Relaxed structures: amorphous Si88B12 oxynitride with 25% N

A learned potential made each cell by melting and quenching, and DFT then relaxed it at 0 K.

A cell of the glass, with its volume free (B4N16O48Si33), relaxed in r2SCAN+rVV10:
101
Lattice="11.0834 0 0 0 11.0834 0 0 0 11.0834" pbc="T T T"
Si 5.039 1.74 0.033
N 3.641 0.665 0.054
O 1.047 1.626 0.133
O 2.058 4.123 0.273
O 8.552 0.974 0.355
O 2.196 9.564 0.55
Si 3.713 10.141 0.667
O 10.556 3.766 0.776
Si 1.464 8.092 0.81
Si 0.949 3.091 0.885
O 6.006 1.828 1.344
O 11.008 8.311 1.303
B 9.538 3.27 1.549
Si 7.259 5.011 1.497
O 4.843 6.882 1.513
Si 5.234 8.485 1.535
O 8.305 3.811 1.598
Si 9.163 0.708 1.83
O 10.379 10.715 1.961
O 7.941 6.349 2.123
O 2.131 7.331 2.156
O 6.687 8.631 2.172
O 4.17 9.578 2.184
O 9.779 2.131 2.274
O 3.915 2.519 2.423
N 5.834 4.487 2.375
O 1.343 3.009 2.468
Si 5.522 2.736 2.588
Si 4.618 5.712 2.644
Si 10.57 9.213 2.574
O 3.176 4.975 2.695
O 8.031 0.213 2.902
Si 7.768 7.706 2.969
Si 2.768 3.446 3.051
N 9.056 8.777 3.259
Si 1.552 7.415 3.658
N 0.726 8.94 3.757
O 5.946 1.919 3.928
O 4.606 6.585 4.017
Si 8.482 10.238 4.042
O 0.577 6.167 4.144
O 7.139 7.339 4.423
O 9.255 5.084 4.497
O 2.895 3.235 4.627
O 7.416 3.654 4.722
O 9.802 10.88 4.764
O 7.321 9.852 5.102
B 8.144 4.672 5.2
Si 10.645 5.514 5.247
N 2.48 7.835 5.152
Si 6.526 2.462 5.349
Si 4.111 7.168 5.427
Si 1.138 8.977 5.42
Si 6.981 8.356 5.705
O 0.182 4.153 5.884
Si 3.543 2.88 6.036
O 5.149 2.872 6.143
O 1.24 10.549 6.14
N 5.283 8.262 6.152
O 7.437 1.552 6.328
N 10.708 8.877 6.291
Si 10.404 10.579 6.256
O 7.692 5.235 6.368
O 4.224 5.888 6.462
B 9.738 7.878 6.488
N 10.151 6.473 6.583
N 2.688 1.583 6.797
N 8.256 7.934 6.808
O 9.386 3.093 6.934
B 10.708 3.4 6.891
O 2.878 3.962 7.087
Si 8.561 6.27 7.244
O 3.457 9.999 7.19
Si 2.342 0.05 7.329
N 9.894 0.447 7.411
Si 8.742 1.62 7.381
Si 4.568 8.901 7.587
Si 2.034 2.802 7.853
O 0.441 2.965 7.901
Si 4.436 5.963 8.067
N 3.829 7.589 8.438
O 5.724 9.584 8.45
O 5.95 5.703 8.537
O 8.46 5.93 8.826
O 1.856 0.13 8.912
O 8.194 1.67 8.913
N 3.417 5.328 9.333
N 2.666 2.563 9.366
Si 7.071 6.135 9.649
Si 2.802 6.893 9.603
Si 6.323 9.204 9.911
O 6.889 7.692 10.003
O 7.604 10.186 10.037
Si 7.659 0.731 10.103
O 6.075 1.136 10.059
Si 2.24 1.136 10.193
Si 3.217 3.9 10.241
N 1.559 7.223 10.508
O 4.604 3.299 10.844
O 6.972 5.274 10.998
N 5.057 9.234 11.066

A cell of the glass, with its volume free (B5N15O47Si31), relaxed in r2SCAN+rVV10:
98
Lattice="11.0459 0 0 0 11.0459 0 0 0 11.0459" pbc="T T T"
O 6.5 0.628 0.001
O 6.098 5.566 0.118
N 10.649 9.586 0.138
Si 0.206 7.89 0.212
O 9.311 4.029 0.327
O 10.072 6.74 0.251
Si 9.14 10.424 0.549
N 2.743 3.346 0.644
Si 5.735 4.042 0.569
N 8.983 1.156 0.753
Si 1.129 3.884 0.83
O 6.916 3.024 1.012
Si 7.282 1.447 1.145
O 0.271 2.536 1.09
Si 9.714 2.645 1.128
O 4.757 7.463 1.156
O 1.229 7.941 1.447
Si 4.395 9.048 1.35
O 5.754 9.776 1.738
B 3.422 3.716 1.894
O 4.746 4.023 1.889
O 8.441 9.78 1.874
O 0.692 5.029 2.003
B 2.331 7.935 2.273
N 3.177 9.143 2.525
O 6.982 0.789 2.607
O 9.222 2.997 2.62
Si 7.026 10.181 2.625
N 2.727 6.701 2.873
N 2.607 3.907 3.155
Si 1.707 5.373 3.245
Si 9.167 3.652 4.045
O 6.883 9.473 4.029
O 1.703 1.534 4.146
O 8.41 5.066 4.127
Si 3.17 9.595 4.226
Si 2.576 2.867 4.489
Si 3.309 6.725 4.505
O 10.708 3.894 4.592
N 1.575 9.823 4.647
Si 0.95 0.232 4.737
O 4.118 10.886 4.673
N 4.249 2.631 4.852
O 4.332 5.544 4.91
O 8.506 2.563 5.043
N 1.735 6.004 4.959
O 3.724 8.198 4.989
O 7.106 7.1 5.129
N 10.465 0.482 5.334
O 9.041 9 5.331
Si 7.503 5.579 5.383
Si 7.372 8.711 5.403
Si 4.831 4.137 5.589
O 6.408 4.412 5.604
Si 4.374 1.095 5.708
N 1.815 3.408 6.043
Si 9.35 1.625 6.052
Si 0.175 3.708 6.121
Si 9.596 10.254 6.196
Si 1.277 6.293 6.543
O 0.762 7.798 6.717
N 8.477 0.395 6.766
O 8.374 5.453 6.758
N 6.759 9.289 6.788
N 5.61 0.92 6.852
O 10.249 2.713 6.933
O 10.955 5.253 6.86
N 3.197 1.324 7.048
O 4.222 3.975 7.094
Si 6.897 10.863 7.207
Si 2.908 2.992 7.343
B 10.719 8.311 7.341
O 10.516 9.645 7.393
Si 9.551 5.876 7.709
O 2.136 5.961 7.883
O 9.791 7.444 7.871
Si 4.402 0.73 8.164
O 4.446 10.202 8.437
O 3.079 8.202 8.679
O 6.75 0.178 8.814
O 2.521 3.309 8.905
O 9.489 5.214 9.14
Si 2.431 6.853 9.233
Si 4.26 8.999 9.431
O 4.039 1.395 9.62
O 5.439 7.864 9.71
O 1.061 7.406 9.945
B 7.153 10.982 10.044
O 1.247 0.26 10.097
Si 3.5 2.852 10.143
O 3.521 6.145 10.241
O 4.953 3.546 10.305
O 8.195 10.133 10.307
O 0.608 4.691 10.552
Si 10.107 5.228 10.635
B 0.513 10.474 10.596
Si 4.997 6.717 10.796
O 3.857 9.527 10.926

A cell of the glass, with its volume free (B4N16O46Si32), relaxed in r2SCAN+rVV10:
98
Lattice="10.704 0 0 0 10.704 0 0 0 10.704" pbc="T T T"
Si 8.589 3.069 0.227
O 8.235 9.316 0.233
Si 2.617 1.619 0.34
O 7.065 7.026 0.515
Si 4.593 2.843 0.597
O 10.572 6.93 0.662
N 8.399 1.524 1.038
Si 1.327 6.332 1.089
O 2.718 0.249 1.161
O 8.24 4.302 1.16
N 3.025 3.036 1.311
O 5.707 2.136 1.504
O 4.725 6.841 1.725
B 9.894 7.474 1.727
O 1.081 4.903 1.917
Si 6.315 6.913 1.967
Si 7.085 1.626 2.173
N 2.019 7.492 2.24
O 10.31 8.668 2.273
O 8.996 6.704 2.378
O 4.505 9.505 2.375
Si 8.367 5.212 2.461
Si 2.252 3.953 2.591
Si 3.235 10.457 2.589
O 6.785 0.152 2.809
O 6.815 5.604 2.786
Si 3.504 6.814 2.771
O 6.63 8.204 2.943
Si 0.985 8.589 3.141
Si 5.91 9.591 3.188
O 7.304 2.685 3.366
N 3.252 5.159 3.369
N 1.721 10.123 3.355
O 9.282 4.383 3.488
N 1.618 2.784 3.713
N 3.612 0.936 3.821
Si 1.858 1.034 4.041
N 3.876 7.389 4.375
O 0.61 7.934 4.588
O 5.259 9.848 4.796
Si 3.216 5.873 4.938
Si 7.356 2.442 4.976
O 8.374 1.177 5.067
Si 9.422 4.559 5.075
B 0.496 6.668 5.095
Si 4.61 0.816 5.179
O 5.837 1.845 5.349
O 9.974 6.083 5.28
Si 1.225 2.906 5.405
O 1.641 5.967 5.426
N 1.103 1.197 5.512
Si 4.496 8.439 5.536
O 10.557 3.634 5.731
N 7.886 3.951 5.721
N 7.889 9.185 5.964
Si 8.466 10.681 6.203
N 4.084 5.288 6.251
O 2.394 3.437 6.409
O 5.686 7.765 6.379
O 3.245 9.012 6.413
B 0.564 0.384 6.559
O 3.81 0.704 6.587
O 10.039 10.592 6.594
O 7.816 6.473 6.659
Si 7.303 8.001 6.893
B 3.223 4.347 6.964
Si 7.679 4.952 7.139
O 7.722 0.815 7.408
Si 2.936 10.28 7.46
N 1.356 0.138 7.773
Si 4.748 5.773 7.818
O 9.017 4.583 8.022
N 6.222 4.858 8.049
O 5.599 10.012 7.995
O 10.545 2.271 8.083
O 5.684 2.136 8.302
Si 6.442 0.681 8.351
N 3.464 4.667 8.368
O 4.591 7.259 8.519
O 0.835 4.677 8.62
O 7.394 8.062 8.619
Si 10.217 3.748 8.692
Si 0.397 0.982 8.949
Si 4.79 8.865 8.935
O 3.357 9.633 8.907
Si 6.135 3.501 9.09
Si 2.195 5.133 9.327
O 9.809 0.305 9.684
O 7.587 3.101 9.666
O 7.029 0.461 9.827
O 1.326 1.579 10.13
O 4.016 1.718 10.227
Si 7.141 8.312 10.214
O 10.017 3.408 10.274
O 5.597 8.879 10.327
O 5.272 3.986 10.395
Si 8.444 0.201 10.566
N 2.397 6.088 10.569

A cell of the glass, with its volume free (B4N16O48Si33), relaxed in r2SCAN+rVV10:
101
Lattice="11.2534 0 0 0 11.2534 0 0 0 11.2534" pbc="T T T"
N 0.576 6.164 0.069
O 2.753 10.666 0.144
Si 1.894 3.162 0.177
Si 10.688 4.783 0.362
N 9.774 8.223 0.385
Si 5.072 7.511 0.488
O 1.253 8.613 0.701
Si 8.089 8.092 0.785
O 0.45 3.576 0.879
Si 9.874 9.798 1.037
O 3.925 8.479 1.09
Si 2.585 9.428 1.121
B 7.872 1.713 1.172
O 2.927 2.875 1.438
O 5.34 6.313 1.478
O 6.844 2.4 1.736
O 9.72 5.061 1.669
O 8.283 9.634 1.762
O 9.057 1.447 1.853
O 7.899 7.035 1.955
O 10.904 10.015 2.218
O 2.712 5.417 2.305
Si 3.268 3.877 2.635
Si 8.613 5.71 2.621
O 2.478 10.077 2.59
Si 5.682 5.668 2.914
Si 6.41 3.326 2.994
N 4.899 4.131 2.955
N 7.214 4.847 3.014
O 0.783 6.61 3.061
B 2.013 6.043 3.268
Si 9.251 1.219 3.448
Si 7.947 9.854 3.467
O 7.976 0.192 3.729
O 6.502 9.194 3.711
Si 10.832 10.064 3.853
O 10.518 0.399 4.024
O 9.447 2.708 4.035
O 2.487 3.408 3.998
N 9.432 6.306 3.973
O 5.41 6.828 4.035
Si 2.592 9.999 4.192
O 6.465 2.386 4.297
Si 11.086 6.203 4.33
N 9.33 9.186 4.262
O 3.833 8.943 4.438
O 2.346 5.91 4.625
Si 5.329 8.365 4.562
O 0.14 4.585 4.701
N 0.974 9.545 4.68
O 2.984 0.181 4.839
Si 9.357 7.633 5.042
Si 10.329 3.362 5.229
Si 2.039 4.402 5.212
N 10.965 7.338 5.601
O 0.066 2.325 5.912
Si 6.165 2.331 5.884
O 4.651 1.854 6.114
O 8.192 7.478 6.142
O 5.801 8.529 6.108
O 9.215 4 6.192
Si 0.663 8.672 6.171
Si 3.402 0.796 6.288
N 7.588 1.552 6.586
O 6.599 3.764 6.608
N 2.057 4.072 6.762
Si 7.169 8.424 6.946
O 2.149 1.401 7.114
Si 1.161 2.738 7.136
Si 8.085 3.191 7.058
N 8.033 9.943 7.104
O 4.075 10.799 7.08
B 9.401 9.809 7.241
N 1.841 8.697 7.311
N 10.697 9.61 7.268
Si 7.6 0.305 7.729
O 0.138 2.982 8.367
O 6.87 7.793 8.405
O 6.182 0.292 8.459
O 8.657 3.111 8.525
Si 0.855 9.369 8.46
Si 4.716 10.889 8.554
O 8.762 0.338 8.856
O 4.973 9.437 9.191
O 1.276 10.75 9.232
Si 10.102 3.322 9.333
O 3.763 0.579 9.423
Si 5.866 8.168 9.606
O 0.25 8.352 9.58
Si 2.331 0.338 10.149
N 9.903 4.676 10.201
O 4.758 7.1 10.185
O 10.18 1.991 10.301
Si 9.139 0.822 10.353
N 2.424 4.469 10.512
O 1.764 1.748 10.639
B 1.648 5.463 10.807
Si 0.15 7.774 11.075
O 9.87 10.844 11.116
O 7.77 1.221 11.158
N 6.634 8.269 11.188

A cell of the glass, with its volume free (B5N15O47Si31), relaxed in r2SCAN+rVV10:
98
Lattice="10.6208 0 0 0 10.6208 0 0 0 10.6208" pbc="T T T"
O 0.907 1.104 0.032
Si 4.416 0.322 0.428
O 0.24 9.225 0.556
Si 7.345 6.086 0.697
N 5.684 9.503 0.673
Si 10.255 4.948 0.847
O 8.665 5.2 0.786
O 9.203 2.153 0.882
Si 4.348 5.496 0.947
O 0.315 6.438 0.874
N 6.041 5.026 0.953
Si 0.317 7.944 1.541
O 6.972 7.332 1.707
N 4.207 7.032 1.798
Si 5.578 8.208 1.762
N 4.107 4.188 2.018
O 4.266 0.572 2.139
B 5.602 4.253 2.098
O 1.743 8.194 2.249
O 10.219 4.169 2.305
Si 9.618 2.649 2.373
O 9.722 8.071 2.622
O 0.35 1.839 2.746
Si 2.835 7.194 2.866
O 8.254 10.291 2.913
B 7.74 0.853 3.238
O 5.476 8.93 3.233
O 1.986 5.873 3.288
N 8.3 2.181 3.383
N 5.926 3.824 3.45
Si 4.096 3.675 3.64
Si 4.671 0.691 3.688
O 6.381 1.03 3.722
Si 9.14 9.141 3.681
O 2.233 3.55 3.908
Si 1.135 2.297 4.07
O 4.142 2.133 4.229
Si 6.871 2.707 4.234
O 3.275 7.854 4.303
B 2.172 5.035 4.404
O 10.36 9.949 4.376
O 1.639 0.877 4.627
Si 4.67 8.63 4.614
O 3.758 5.072 4.666
O 8.102 8.409 4.713
O 0.017 2.945 5.066
O 7.787 5.71 5.137
N 4.34 10.271 5.057
B 0.813 10.469 5.065
N 5.538 7.362 5.432
Si 7.28 7.254 5.51
N 1.449 5.173 5.677
N 6.688 2.486 5.919
Si 4.542 5.977 5.902
Si 0.321 4.019 6.229
O 5.465 4.761 6.339
O 1.133 10.029 6.286
B 6.978 1.198 6.602
O 9.78 5.018 6.679
Si 8.272 5.44 6.716
Si 4.384 0.145 6.767
O 6.006 0.317 6.893
Si 1.702 6.252 6.992
O 0.796 7.597 6.951
O 8.223 0.946 7.053
N 3.414 6.333 7.143
Si 6.218 3.62 7.156
N 7.815 7.03 7.157
Si 0.539 9.118 7.483
O 3.675 1.386 7.557
O 0.707 3.209 7.568
O 3.871 9.469 7.585
O 7.581 4.326 7.672
O 9.64 9.578 7.821
Si 8.873 0.275 8.388
O 5.412 3.047 8.417
O 1.331 5.572 8.447
O 5.59 6.257 8.536
Si 6.884 7.234 8.547
O 6.348 8.733 8.641
Si 4.007 6.385 8.782
N 1.429 9.477 8.834
Si 4.027 2.299 8.937
O 2.8 3.374 8.913
Si 1.327 3.995 8.869
O 9.722 1.522 8.964
Si 3.106 9.245 9.017
O 3.543 7.763 9.422
O 5.347 0.4 9.512
O 7.931 10.455 9.63
Si 6.426 9.859 9.802
O 7.636 6.834 9.903
O 3.702 5.43 10.085
N 0.274 3.808 10.249
Si 10.327 2.139 10.324
Si 1.334 10.183 10.404
O 3.999 1.912 10.537
N 3.036 10.064 10.534

A cell of the glass, with its volume free (B4N16O46Si32), relaxed in r2SCAN+rVV10:
98
Lattice="10.978 0 0 0 10.978 0 0 0 10.978" pbc="T T T"
Si 6.822 2.181 0.04
O 0.071 1.378 0.289
N 3.994 4.119 0.277
N 6.224 6.393 0.282
Si 1.208 8.994 0.395
N 8.345 2.274 0.865
Si 6.821 10.145 0.951
O 1.653 3.306 1.144
Si 7.779 6.18 1.077
Si 8.745 3.928 1.166
O 10.348 3.923 1.337
O 10.865 9.293 1.309
Si 0.169 2.528 1.367
N 5.82 2.768 1.416
B 4.515 3.404 1.421
O 2.324 8.411 1.402
Si 9.313 8.98 1.424
N 8.489 10.459 1.449
Si 3.19 7.049 1.474
N 8.555 7.595 1.45
Si 8.847 1.099 2.057
O 2.358 5.825 2.196
O 5.855 9.705 2.188
N 7.982 4.95 2.33
Si 2.199 4.25 2.449
O 4.448 7.429 2.409
N 3.688 3.416 2.637
N 10.38 1.727 2.717
Si 6.333 2.189 3.036
O 2.585 0.88 3.137
O 7.607 1.18 3.118
Si 4.987 8.739 3.19
O 0.988 3.871 3.458
O 5.088 1.394 3.696
Si 3.626 2.07 3.654
O 3.713 9.553 3.775
Si 7.979 4.415 3.931
Si 10.752 2.867 3.998
O 6.729 3.383 4.033
Si 2.498 10.527 4.109
O 1.041 9.805 4.2
O 9.402 3.681 4.316
O 5.832 8.148 4.427
O 3.08 2.641 5.063
O 7.68 5.433 5.121
O 0.501 2.205 5.261
O 9.778 9.163 5.389
O 2.546 0.222 5.599
Si 0.314 9.684 5.667
Si 1.957 1.738 5.824
Si 6.01 8.104 6.037
O 7.305 9.007 6.345
O 0.016 0.135 6.434
Si 7.023 5.215 6.59
O 1.121 8.654 6.615
O 6.214 6.625 6.689
O 4.749 8.811 6.741
Si 8.849 8.937 6.71
O 6.049 3.941 6.905
O 9.294 7.451 7.18
O 2.024 2.029 7.372
Si 10.044 0.504 7.725
O 9.129 1.895 7.716
N 8.273 4.87 7.746
B 1.79 8.087 7.677
O 9.104 10.14 7.803
O 1.461 6.821 8.107
Si 8.888 6.411 8.342
O 2.761 8.785 8.332
Si 4.36 9.025 8.315
O 4.567 2.408 8.358
Si 2.965 2.587 8.523
Si 8.558 3.243 8.534
Si 5.687 3.578 8.467
O 2.771 4.161 8.846
O 0.125 0.523 8.929
N 4.753 10.494 8.99
O 5.173 7.853 9.135
O 5.293 5.013 9.15
O 7.747 7.245 9.15
N 10.182 6.001 9.328
N 7.015 2.875 9.387
Si 0.818 6.409 9.549
O 9.79 3.589 9.55
B 5.503 0.03 9.885
N 2.268 2.086 9.992
B 9.585 4.898 10.026
Si 6.477 7.63 10.056
Si 1.126 0.841 10.154
O 0.836 7.834 10.347
Si 2.387 3.86 10.474
O 1.369 5.194 10.504
Si 4.847 5.509 10.647
O 1.684 10.384 10.704
O 6.813 9.031 10.779
N 6.293 0.521 10.926
N 8.523 5.069 10.93
O 3.661 6.634 10.954
